Relaxed structures from a DFT study of an O vacancy near the interface of nitrided SiO2 on the polar faces of 4H-SiC

They can include metastable forms and reference structures, such as a clean host or a free molecule. Learned potentials proposed many of the starting structures, and made any amorphous part.

A periodic cell (C83H3N13O61Si122, charge +2), relaxed in HSE06:
282
Lattice="11.0972 0 0 -0.4268 11.089 0 -0.4669 -0.38 26.8402" pbc="T T T"
C 7.978 0.702 0.563
C 2.026 2.087 0.717
C 3.281 7.315 0.725
C 10.117 2.942 0.827
C 6.332 6.525 0.769
C 0.191 7.97 0.76
N 4.998 1.388 0.941
C 1.199 5.078 0.885
N 8.37 8.798 0.915
N 5.396 9.569 0.887
N 10.536 10.982 0.921
N 7.091 3.619 0.99
N 4.189 4.299 0.982
N 9.254 5.847 1.012
N 2.44 10.259 0.959
Si 9.719 1.137 1.34
Si 5.026 7.865 1.327
Si 10.033 9.309 1.349
Si 7.095 10.014 1.286
Si 1.569 0.338 1.378
Si 6.675 1.911 1.374
Si 3.758 2.602 1.389
Si 2.94 5.525 1.443
Si 8.041 7.094 1.432
Si 1.982 8.57 1.379
Si 4.132 10.769 1.391
Si 0.754 3.345 1.451
Si 8.766 4.147 1.46
Si 5.839 4.785 1.462
Si -0.165 6.266 1.527
C 9.675 1.141 3.233
C 4.988 7.781 3.223
C 10.116 9.252 3.242
C 7.121 10.037 3.204
C 1.573 0.392 3.261
C 6.704 1.864 3.256
C 3.707 2.602 3.273
C 0.739 3.343 3.308
C 8.826 4.1 3.316
C 5.849 4.836 3.318
C 2.875 5.577 3.304
C 7.973 7.064 3.296
C 1.986 8.508 3.257
C 4.135 10.742 3.267
C -0.128 6.294 3.357
Si 6.27 0.148 3.896
Si 3.281 0.879 3.907
Si 0.293 1.612 3.901
Si 8.4 2.361 3.906
Si 5.422 3.096 3.914
Si 2.448 3.838 3.927
Si 10.54 4.566 3.947
Si 7.55 5.337 3.94
Si 4.578 6.069 3.923
Si 1.587 6.796 3.933
Si 9.68 7.549 3.932
Si 6.694 8.307 3.882
Si 3.705 9.016 3.887
Si 0.715 9.752 3.896
Si 8.827 10.497 3.872
C 6.271 0.142 5.791
C 3.285 0.877 5.795
C 0.295 1.611 5.787
C 8.407 2.356 5.792
C 5.428 3.097 5.796
C 2.443 3.84 5.804
C 10.544 4.571 5.817
C 7.553 5.329 5.814
C 4.575 6.067 5.803
C 1.584 6.796 5.812
C 9.682 7.543 5.808
C 6.69 8.288 5.782
C 3.707 9.009 5.785
C 0.722 9.742 5.785
C 8.829 10.485 5.768
Si 1.577 0.375 6.405
Si 9.685 1.114 6.401
Si 6.702 1.863 6.422
Si 3.723 2.603 6.415
Si 0.732 3.337 6.416
Si 8.828 4.087 6.414
Si 5.848 4.827 6.427
Si 2.872 5.567 6.422
Si -0.133 6.308 6.418
Si 7.973 7.054 6.427
Si 4.99 7.788 6.425
Si 2.004 8.519 6.43
Si 10.112 9.264 6.42
Si 7.123 10.004 6.416
Si 4.137 10.734 6.42
C 1.581 0.365 8.283
C 9.687 1.105 8.278
C 6.704 1.863 8.309
C 3.73 2.602 8.29
C 0.734 3.336 8.295
C 8.823 4.089 8.282
C 5.845 4.822 8.312
C 2.876 5.563 8.296
C -0.137 6.31 8.291
C 7.977 7.047 8.316
C 4.989 7.779 8.313
C 2.003 8.514 8.325
C 10.115 9.263 8.311
C 7.123 9.996 8.306
C 4.137 10.728 8.314
Si -0.119 -0.104 8.936
Si 7.984 0.63 8.934
Si 4.995 1.366 8.937
Si 2.034 2.077 8.886
Si 10.089 2.838 8.864
Si 7.128 3.592 8.933
Si 4.141 4.325 8.94
Si 1.161 5.095 8.883
Si 9.262 5.805 8.927
Si 6.268 6.547 8.941
Si 0.289 8.024 8.947
Si 8.409 8.774 8.939
Si 5.418 9.496 8.946
Si 3.286 7.281 8.952
Si 2.428 10.238 8.952
C 2.045 2.061 10.748
C 10.083 2.832 10.714
C 1.164 5.103 10.743
C -0.11 -0.1 10.844
C 7.988 0.632 10.831
C 4.993 1.363 10.833
C 7.136 3.595 10.827
C 4.144 4.321 10.844
C 9.266 5.798 10.826
C 6.273 6.542 10.836
C 8.413 8.778 10.833
C 5.414 9.482 10.847
C 3.278 7.269 10.859
C 0.278 8.017 10.856
C 2.424 10.23 10.864
Si 0.731 3.329 11.132
Si 9.708 1.141 11.433
Si 6.7 1.87 11.434
Si 8.863 4.06 11.428
Si 7.988 7.046 11.424
Si 7.12 9.999 11.45
Si 1.589 0.39 11.5
Si 3.704 2.595 11.453
Si 5.858 4.816 11.46
Si 2.848 5.534 11.465
Si -0.127 6.271 11.461
Si 4.986 7.749 11.484
Si 1.985 8.499 11.468
Si 10.116 9.277 11.468
Si 4.141 10.725 11.457
C 0.736 3.318 12.857
C 9.73 1.165 13.336
C 6.686 1.88 13.307
C 7.998 7.052 13.295
C 7.114 10.006 13.34
C 3.688 2.605 13.365
C 8.901 4.048 13.356
C 5.893 4.822 13.37
C 2.831 5.492 13.4
C -0.132 6.242 13.412
C 4.97 7.716 13.41
C 1.969 8.488 13.363
C 10.108 9.299 13.391
C 4.139 10.708 13.353
C 1.59 0.404 13.51
Si 6.261 0.157 13.938
Si 0.361 1.834 13.886
Si 8.408 2.352 13.919
Si 2.217 3.728 13.864
Si -0.372 4.371 13.873
Si 7.638 5.319 13.884
Si 9.679 7.565 13.93
Si 3.693 8.979 13.913
Si 8.805 10.549 13.943
Si 3.339 0.883 14.005
Si 5.422 3.12 13.976
Si 4.553 5.955 14.039
Si 1.57 6.727 13.982
Si 6.7 8.261 13.96
Si 0.707 9.729 14.062
C 0.755 3.305 15.169
H 6.723 8.253 15.442
O 7.845 5.449 15.516
O 3.489 8.918 15.547
O 3.656 0.965 15.63
O 8.403 2.178 15.56
O 8.576 10.715 15.591
N 6.317 0.403 15.686
N 5.388 3.102 15.742
O 4.547 5.668 15.688
N 9.522 7.717 15.678
N 1.615 6.771 15.771
N 0.715 9.359 15.842
Si 7.939 0.743 16.179
Si 2.134 8.399 16.235
Si 5.077 1.464 16.277
H 0.744 3.252 16.259
Si 8.935 6.255 16.364
O 10.306 5.334 16.508
Si 5.016 4.487 16.719
Si 10.46 8.714 16.698
Si 0.61 6.043 16.911
O 6.11 5.167 17.736
O 7.955 0.848 17.762
O 3.915 3.917 17.817
O 8.301 6.646 17.768
O -0.038 7.448 17.771
O 2.493 8.353 17.788
O 4.931 1.512 17.897
O 9.842 9.541 17.923
O 1.103 5.529 18.393
Si 6.91 6.317 18.521
Si 4.014 2.575 18.729
O 6.062 7.689 18.661
O 0.31 0.59 18.823
O 2.548 1.938 18.969
Si 7.648 0.377 19.258
Si 0.392 6.721 19.285
Si 2.502 8.812 19.313
O 6.036 10.348 19.309
Si 10.034 10.436 19.253
O 2.091 10.361 19.398
Si 1.749 0.698 19.569
Si 5.579 8.832 19.698
O 8.587 10.798 19.774
O 3.979 8.691 19.905
O 7.482 5.831 19.954
O 1.436 7.722 20.008
O 7.477 1.73 20.123
O 10.235 6.199 20.15
O 4.643 2.815 20.192
O -0.355 9.771 20.591
Si 8.837 5.513 20.764
O 8.987 3.898 20.856
O 6.22 8.468 21.124
O 1.428 0.836 21.163
Si 7.967 2.708 21.323
Si 5.184 2.637 21.692
O 6.596 3.416 21.845
Si 0.219 10.665 21.851
O 5.512 1.114 22.135
O 8.641 6.136 22.236
O 7.593 10.456 22.152
O 8.682 1.851 22.497
Si 6.599 9.238 22.474
O 4.037 3.149 22.713
O 10.525 0.037 22.773
O 1.282 9.923 22.831
Si 8.973 0.339 23.011
O 5.294 9.836 23.212
O 1.905 4.486 23.342
O 7.343 8.178 23.392
Si 5.306 0.277 23.504
Si 7.725 6.631 23.463
O 6.395 5.725 23.644
Si 1.347 5.904 23.646
O 2.326 7.11 23.568
O 3.729 0.349 23.773
O -0.148 6.136 23.933
Si 3.235 3.691 23.97
Si 2.077 10.476 24.139
O 8.616 0.012 24.568
O 4.145 4.79 24.71
O 4.661 7.391 24.677
O 6.14 0.854 24.778
Si 5.316 5.905 24.824
O 8.554 6.583 24.833
Si 3.119 7.725 24.888
O 2.566 2.666 25.002
O 2.719 9.247 24.958
O 1.534 0.226 25.095
O -0.07 2.219 25.218
Si 9.963 6.054 25.292
O 8.249 2.346 25.366
Si 7.593 0.843 25.534
O 9.882 4.464 25.498
Si 1.407 1.724 25.691
Si 9.693 2.893 25.864
O 2.559 6.839 26.124
O 6.081 5.864 26.222
O -0.355 7.152 26.208
H 0.748 4.692 26.636

A periodic cell (C83H3N13O61Si122, charge +1, net moment 1 μB), relaxed in HSE06:
282
Lattice="11.0972 0 0 -0.4268 11.089 0 -0.4669 -0.38 26.8402" pbc="T T T"
C 7.987 0.708 0.569
C 2.031 2.085 0.723
C 3.287 7.312 0.726
C 0.198 7.966 0.739
C 10.125 2.948 0.832
C 6.335 6.526 0.767
C 1.21 5.078 0.893
N 8.374 8.799 0.921
N 5.405 9.577 0.9
N 10.542 10.983 0.928
N 5.005 1.389 0.952
N 7.095 3.619 1.002
N 4.194 4.299 0.998
N 9.25 5.838 1.041
N 2.448 10.263 0.971
Si 9.728 1.143 1.338
Si 5.027 7.866 1.315
Si 10.042 9.305 1.339
Si 7.102 10.017 1.285
Si 1.577 0.341 1.377
Si 6.681 1.913 1.377
Si 3.76 2.604 1.387
Si 0.763 3.348 1.449
Si 2.945 5.531 1.45
Si 8.045 7.089 1.428
Si 1.989 8.566 1.37
Si 4.138 10.77 1.391
Si 8.773 4.148 1.463
Si 5.842 4.789 1.461
Si -0.162 6.264 1.51
C 9.681 1.142 3.238
C 4.993 7.782 3.224
C 10.122 9.252 3.242
C 7.128 10.039 3.21
C 1.577 0.392 3.267
C 6.71 1.864 3.264
C 3.712 2.601 3.279
C 0.745 3.343 3.313
C 8.83 4.097 3.325
C 5.855 4.837 3.324
C 2.881 5.575 3.316
C 7.976 7.066 3.301
C 1.99 8.509 3.259
C 4.141 10.742 3.274
C -0.122 6.296 3.352
Si 6.275 0.148 3.897
Si 3.286 0.879 3.908
Si 0.299 1.614 3.901
Si 8.406 2.361 3.908
Si 5.426 3.098 3.914
Si 2.453 3.838 3.929
Si 10.546 4.568 3.944
Si 7.555 5.338 3.94
Si 4.583 6.072 3.923
Si 1.59 6.796 3.929
Si 9.686 7.548 3.927
Si 6.697 8.307 3.88
Si 3.709 9.015 3.884
Si 0.72 9.751 3.893
Si 8.835 10.497 3.869
C 6.275 0.142 5.796
C 3.289 0.878 5.8
C 0.299 1.611 5.792
C 8.411 2.355 5.799
C 5.432 3.098 5.802
C 2.447 3.839 5.811
C 10.549 4.572 5.82
C 7.557 5.33 5.818
C 4.58 6.068 5.808
C 1.588 6.796 5.816
C 9.686 7.543 5.81
C 6.694 8.288 5.786
C 3.711 9.009 5.789
C 0.726 9.742 5.788
C 8.834 10.485 5.772
Si 1.58 0.375 6.405
Si 9.689 1.114 6.402
Si 6.706 1.863 6.423
Si 3.727 2.603 6.416
Si 0.736 3.338 6.416
Si 8.832 4.087 6.413
Si 5.852 4.828 6.427
Si 2.876 5.568 6.421
Si -0.129 6.309 6.417
Si 7.977 7.055 6.426
Si 4.994 7.789 6.425
Si 2.007 8.519 6.429
Si 10.116 9.264 6.419
Si 7.127 10.004 6.415
Si 4.141 10.734 6.419
C 1.584 0.365 8.287
C 9.69 1.105 8.283
C 6.707 1.863 8.314
C 3.734 2.603 8.295
C 0.737 3.336 8.299
C 8.827 4.09 8.286
C 5.848 4.822 8.316
C 2.879 5.564 8.3
C -0.134 6.311 8.294
C 7.98 7.048 8.319
C 4.993 7.78 8.317
C 2.006 8.514 8.328
C 10.119 9.263 8.314
C 7.127 9.996 8.311
C 4.14 10.728 8.318
Si -0.116 -0.104 8.937
Si 7.987 0.63 8.936
Si 4.998 1.366 8.939
Si 2.036 2.077 8.887
Si 10.092 2.838 8.866
Si 7.131 3.593 8.935
Si 4.144 4.325 8.942
Si 1.164 5.096 8.885
Si 9.266 5.805 8.928
Si 6.272 6.548 8.942
Si 0.292 8.024 8.949
Si 8.412 8.774 8.94
Si 5.421 9.497 8.948
Si 3.289 7.281 8.953
Si 2.431 10.238 8.954
C 10.085 2.832 10.717
C 1.166 5.104 10.747
C -0.107 -0.1 10.848
C 7.991 0.632 10.835
C 4.995 1.363 10.836
C 2.047 2.061 10.751
C 7.139 3.595 10.831
C 4.147 4.322 10.848
C 9.269 5.798 10.83
C 6.276 6.543 10.84
C 8.416 8.778 10.837
C 3.281 7.27 10.862
C 0.28 8.017 10.86
C 5.416 9.483 10.851
C 2.426 10.23 10.868
Si 0.733 3.329 11.135
Si 9.71 1.141 11.436
Si 6.702 1.871 11.437
Si 8.866 4.061 11.431
Si 7.991 7.046 11.427
Si 1.591 0.39 11.503
Si 3.707 2.595 11.455
Si 5.861 4.817 11.463
Si 2.849 5.534 11.468
Si -0.124 6.271 11.465
Si 4.988 7.749 11.486
Si 1.987 8.498 11.472
Si 10.118 9.277 11.473
Si 7.122 9.999 11.453
Si 4.143 10.725 11.459
C 0.737 3.318 12.86
C 9.732 1.165 13.34
C 6.687 1.881 13.309
C 8.001 7.053 13.299
C 7.115 10.007 13.343
C 3.689 2.605 13.368
C 8.903 4.047 13.358
C 5.895 4.823 13.375
C 2.831 5.492 13.404
C -0.131 6.242 13.417
C 4.972 7.715 13.412
C 1.97 8.486 13.367
C 10.111 9.3 13.396
C 4.14 10.707 13.355
C 1.592 0.404 13.514
Si 6.261 0.159 13.942
Si 0.363 1.834 13.89
Si 8.409 2.351 13.923
Si 2.218 3.728 13.867
Si -0.371 4.372 13.878
Si 7.642 5.32 13.89
Si 9.682 7.567 13.94
Si 3.694 8.978 13.915
Si 8.806 10.55 13.948
Si 3.34 0.883 14.008
Si 5.423 3.121 13.981
Si 4.553 5.953 14.042
Si 1.57 6.726 13.993
Si 6.701 8.261 13.962
Si 0.711 9.728 14.07
C 0.754 3.303 15.173
H 6.724 8.253 15.444
O 7.856 5.451 15.519
O 3.493 8.914 15.547
O 3.655 0.965 15.631
O 8.402 2.179 15.563
O 8.571 10.719 15.594
N 6.314 0.406 15.687
N 5.385 3.103 15.746
O 4.539 5.664 15.688
N 9.528 7.722 15.685
N 1.615 6.768 15.781
N 0.724 9.356 15.847
Si 7.935 0.745 16.187
Si 2.142 8.395 16.246
Si 5.073 1.465 16.285
H 0.744 3.253 16.262
Si 8.936 6.264 16.378
O 10.306 5.342 16.527
Si 5.012 4.488 16.726
Si -0.626 8.713 16.712
Si 0.609 6.055 16.937
O 6.108 5.181 17.724
O 7.942 0.852 17.766
O 3.922 3.917 17.828
O 8.278 6.675 17.763
O -0.032 7.455 17.78
O 2.517 8.345 17.791
O 4.928 1.515 17.901
O 9.854 9.556 17.923
O 1.104 5.538 18.415
Si 6.894 6.331 18.527
Si 4.011 2.573 18.745
O 6.036 7.694 18.676
O 0.289 0.615 18.831
O 2.534 1.947 18.943
Si 7.635 0.376 19.266
Si 0.388 6.719 19.324
Si 2.495 8.828 19.314
O 6.022 10.351 19.309
Si 10.03 10.448 19.262
O 2.075 10.376 19.352
Si 1.739 0.711 19.561
Si 5.567 8.84 19.724
O 8.571 10.785 19.764
O 7.459 5.826 19.948
O 3.966 8.717 19.924
O 1.419 7.759 20.001
O 7.465 1.726 20.126
O 10.184 6.211 20.113
O 4.626 2.786 20.212
O -0.357 9.794 20.597
O 8.956 3.896 20.848
Si 8.813 5.513 20.769
O 6.222 8.48 21.14
O 1.446 0.841 21.156
Si 7.939 2.711 21.331
Si 5.146 2.627 21.733
O 6.566 3.406 21.851
Si 0.227 10.684 21.86
O 5.482 1.099 22.166
O 8.611 6.134 22.23
O 7.619 10.448 22.157
O 8.659 1.858 22.502
Si 6.624 9.233 22.499
O 4.013 3.136 22.741
O 10.533 0.083 22.767
O 1.274 9.931 22.832
Si 8.977 0.352 23.015
Si 1.254 5.916 23.035
O 5.333 9.835 23.248
O 1.866 4.453 23.349
O 7.377 8.177 23.41
Si 5.303 0.262 23.541
Si 7.742 6.623 23.497
O 2.34 7.016 23.505
O 6.396 5.743 23.669
O 3.737 0.269 23.845
O -0.096 6.154 23.865
Si 3.167 3.73 23.971
Si 2.061 10.411 24.179
O 8.623 0.028 24.573
O 4.163 4.751 24.728
O 4.607 7.368 24.713
O 6.148 0.868 24.797
Si 5.289 5.901 24.832
O 8.612 6.553 24.833
Si 3.018 7.597 24.842
O 2.577 2.644 25.016
O 2.616 9.136 24.972
O 1.53 0.199 25.122
O -0.074 2.189 25.23
Si 10.085 6.066 25.188
O 8.263 2.368 25.376
Si 7.605 0.867 25.538
O 9.937 4.483 25.517
Si 1.417 1.715 25.683
Si 9.716 2.921 25.861
O 6.088 5.863 26.226
O 2.543 6.772 26.158
O -0.332 7.166 26.194
H 0.778 4.706 26.643

A periodic cell (C83H3N13O61Si122), relaxed in HSE06:
282
Lattice="11.0972 0 0 -0.4268 11.089 0 -0.4669 -0.38 26.8402" pbc="T T T"
C 7.977 0.706 0.559
C 2.022 2.083 0.689
C 6.307 6.521 0.75
C 3.272 7.302 0.676
C 0.193 7.945 0.659
C 10.114 2.949 0.812
N 4.996 1.385 0.939
C 1.203 5.067 0.872
N 8.36 8.791 0.897
N 5.395 9.572 0.885
N 2.44 10.258 0.949
N 10.534 10.977 0.905
N 7.083 3.614 0.993
N 4.185 4.292 0.98
N 9.232 5.824 1.017
Si 9.72 1.14 1.32
Si 5.008 7.861 1.294
Si 1.979 8.557 1.328
Si 10.036 9.291 1.293
Si 7.092 10.012 1.27
Si 1.569 0.338 1.352
Si 6.671 1.908 1.367
Si 3.749 2.598 1.368
Si 0.754 3.342 1.429
Si 2.935 5.526 1.426
Si 8.029 7.078 1.399
Si 4.129 10.765 1.376
Si 8.762 4.14 1.451
Si 5.83 4.783 1.451
Si -0.175 6.255 1.465
C 1.571 0.388 3.247
C 9.676 1.137 3.222
C 4.98 7.778 3.207
C 1.982 8.501 3.228
C 10.118 9.24 3.208
C 7.12 10.032 3.195
C 6.702 1.859 3.255
C 3.703 2.596 3.264
C 0.738 3.338 3.296
C 8.822 4.091 3.313
C 5.845 4.832 3.314
C 2.874 5.571 3.296
C -0.13 6.293 3.318
C 7.964 7.059 3.277
C 4.133 10.738 3.26
Si 8.831 10.488 3.849
Si 6.268 0.142 3.888
Si 3.278 0.875 3.896
Si 0.293 1.609 3.888
Si 8.4 2.355 3.899
Si 5.418 3.092 3.906
Si 2.446 3.835 3.915
Si 10.54 4.565 3.926
Si 7.547 5.332 3.929
Si 4.573 6.068 3.912
Si 1.581 6.792 3.909
Si 9.678 7.541 3.904
Si 6.688 8.3 3.865
Si 3.699 9.01 3.869
Si 0.714 9.744 3.87
C 6.271 0.137 5.787
C 3.285 0.875 5.79
C 0.297 1.608 5.78
C 8.408 2.351 5.79
C 5.427 3.094 5.794
C 2.444 3.837 5.799
C 10.545 4.57 5.805
C 7.552 5.326 5.809
C 4.574 6.065 5.798
C 1.582 6.792 5.8
C 9.681 7.537 5.792
C 6.689 8.282 5.774
C 3.704 9.004 5.777
C 0.722 9.737 5.771
C 8.832 10.479 5.756
Si 1.577 0.37 6.399
Si 9.687 1.109 6.394
Si 6.702 1.859 6.419
Si 3.723 2.602 6.413
Si 0.733 3.336 6.409
Si 8.829 4.085 6.408
Si 5.847 4.825 6.425
Si 2.871 5.565 6.418
Si -0.133 6.305 6.411
Si 7.974 7.051 6.421
Si 4.989 7.785 6.421
Si 2.002 8.514 6.423
Si 10.114 9.258 6.41
Si 7.125 9.998 6.408
Si 4.136 10.729 6.415
C 1.584 0.362 8.28
C 9.69 1.101 8.273
C 6.705 1.861 8.308
C 3.733 2.603 8.293
C 0.737 3.336 8.291
C 8.827 4.088 8.281
C 5.846 4.821 8.314
C 2.877 5.562 8.298
C -0.133 6.308 8.289
C 7.981 7.044 8.315
C 4.991 7.776 8.314
C 2.005 8.509 8.323
C 10.12 9.258 8.306
C 7.127 9.992 8.303
C 4.138 10.725 8.313
Si -0.116 -0.109 8.935
Si 7.986 0.627 8.932
Si 4.996 1.364 8.94
Si 2.035 2.075 8.887
Si 10.093 2.836 8.864
Si 7.13 3.592 8.936
Si 1.164 5.096 8.892
Si 9.269 5.804 8.935
Si 6.273 6.546 8.948
Si 8.413 8.77 8.942
Si 5.42 9.493 8.948
Si 4.144 4.327 8.953
Si 3.287 7.278 8.962
Si 0.293 8.02 8.956
Si 2.429 10.232 8.958
C 2.049 2.062 10.747
C 10.09 2.831 10.712
C -0.105 -0.103 10.841
C 7.991 0.63 10.828
C 4.994 1.361 10.835
C 7.141 3.595 10.829
C 1.17 5.105 10.755
C 9.278 5.798 10.839
C 6.28 6.543 10.846
C 8.419 8.775 10.837
C 5.416 9.48 10.848
C 4.151 4.328 10.865
C 3.283 7.267 10.871
C 0.284 8.013 10.868
C 2.425 10.222 10.872
Si 0.737 3.33 11.143
Si 9.713 1.139 11.433
Si 6.703 1.869 11.438
Si 8.87 4.058 11.434
Si 7.997 7.044 11.444
Si 1.593 0.39 11.506
Si 3.708 2.597 11.463
Si 5.873 4.82 11.485
Si 2.847 5.539 11.504
Si -0.113 6.272 11.499
Si 4.99 7.749 11.5
Si 1.988 8.488 11.503
Si 10.123 9.276 11.483
Si 7.123 9.996 11.454
Si 4.142 10.72 11.466
C 0.744 3.322 12.867
C 9.733 1.164 13.33
C 6.689 1.879 13.306
C 8.913 4.039 13.347
C 8.012 7.054 13.312
C 7.116 10.005 13.338
C 3.694 2.608 13.372
C 5.922 4.829 13.402
C 4.976 7.717 13.424
C 1.973 8.472 13.395
C 10.12 9.305 13.396
C 4.141 10.704 13.357
C 1.597 0.41 13.495
C 2.831 5.498 13.451
C -0.116 6.243 13.46
Si 6.261 0.156 13.943
Si 0.364 1.833 13.89
Si 8.414 2.35 13.918
Si 2.216 3.728 13.889
Si -0.367 4.371 13.893
Si 7.691 5.324 13.935
Si 3.688 8.975 13.948
Si 8.809 10.549 13.943
Si 3.341 0.884 14.005
Si 5.43 3.123 13.988
Si 9.693 7.573 13.972
Si 6.709 8.26 13.973
Si 4.566 5.956 14.063
Si 1.573 6.721 14.137
Si 0.727 9.737 14.084
C 0.733 3.29 15.181
O 8.047 5.424 15.541
H 6.73 8.261 15.453
O 3.648 0.969 15.627
O 8.396 2.187 15.556
O 3.496 8.932 15.573
O 8.553 10.736 15.575
N 6.308 0.41 15.685
N 5.386 3.101 15.749
O 4.579 5.677 15.704
N 9.557 7.749 15.688
N 0.752 9.427 15.832
N 1.645 6.793 15.935
Si 7.929 0.754 16.186
Si 5.066 1.464 16.285
H 0.712 3.264 16.268
Si 2.143 8.442 16.326
Si 9.057 6.295 16.459
Si 5.041 4.492 16.734
Si -0.596 8.768 16.717
O 10.421 5.445 16.82
Si 0.654 6.28 17.319
O 6.164 5.159 17.707
O 7.928 0.872 17.765
O 3.949 3.935 17.838
O 8.258 6.765 17.752
O 0.054 7.721 17.788
O 9.762 9.697 17.819
O 4.915 1.512 17.9
O 2.58 8.472 17.863
Si 6.924 6.324 18.525
Si 4.023 2.588 18.748
O 6.007 7.646 18.711
O 0.346 0.625 18.779
O 1.195 5.719 18.781
O 2.539 2.003 18.975
Si 10.047 10.479 19.199
Si 7.661 0.386 19.27
O 6.098 10.315 19.321
Si 2.517 8.878 19.41
O 2.14 10.448 19.466
Si 1.75 0.753 19.577
Si 5.597 8.821 19.747
O 9.057 -0.198 19.786
O 7.505 5.772 19.92
O 4.01 8.776 19.991
O 7.431 1.725 20.139
O 4.663 2.795 20.206
O 1.521 7.861 20.213
O 10.217 6.176 20.291
Si 0.762 6.395 20.272
O -0.349 9.826 20.546
Si 8.827 5.485 20.803
O 8.962 3.86 20.897
O 1.375 0.918 21.158
O 6.269 8.433 21.155
Si 7.938 2.684 21.351
Si 5.158 2.595 21.726
Si 0.212 10.703 21.816
O 6.57 3.371 21.899
O 5.469 1.057 22.145
O 7.636 10.386 22.185
O 8.511 6.089 22.251
O 8.65 1.81 22.512
Si 6.622 9.187 22.521
O 4.014 3.077 22.733
Si 1.23 5.918 22.742
O 10.536 0.034 22.784
O 1.29 9.961 22.769
Si 8.984 0.311 23.024
O 1.872 4.46 23.07
O 5.324 9.809 23.241
O 2.273 6.988 23.392
Si 5.299 0.236 23.528
Si 7.691 6.58 23.526
O 7.318 8.136 23.486
O 6.35 5.694 23.694
O -0.102 6.091 23.678
O 3.743 0.243 23.877
Si 3.088 3.743 23.857
Si 2.042 10.397 24.141
O 8.631 0.022 24.592
O 4.531 7.35 24.631
O 4.052 4.762 24.663
O 6.147 0.854 24.779
Si 5.202 5.885 24.803
O 8.632 6.497 24.816
Si 2.933 7.549 24.752
O 2.447 2.701 24.92
O 2.524 9.084 24.919
O 1.525 0.191 25.098
Si 10.141 6.041 25.058
O -0.135 2.118 25.212
O 8.233 2.382 25.37
Si 7.596 0.868 25.526
O 10.002 4.465 25.461
Si 1.378 1.707 25.639
Si 9.699 2.92 25.834
O 2.521 6.739 26.11
O -0.296 7.136 26.102
O 5.994 5.854 26.204
H 0.776 4.691 26.624
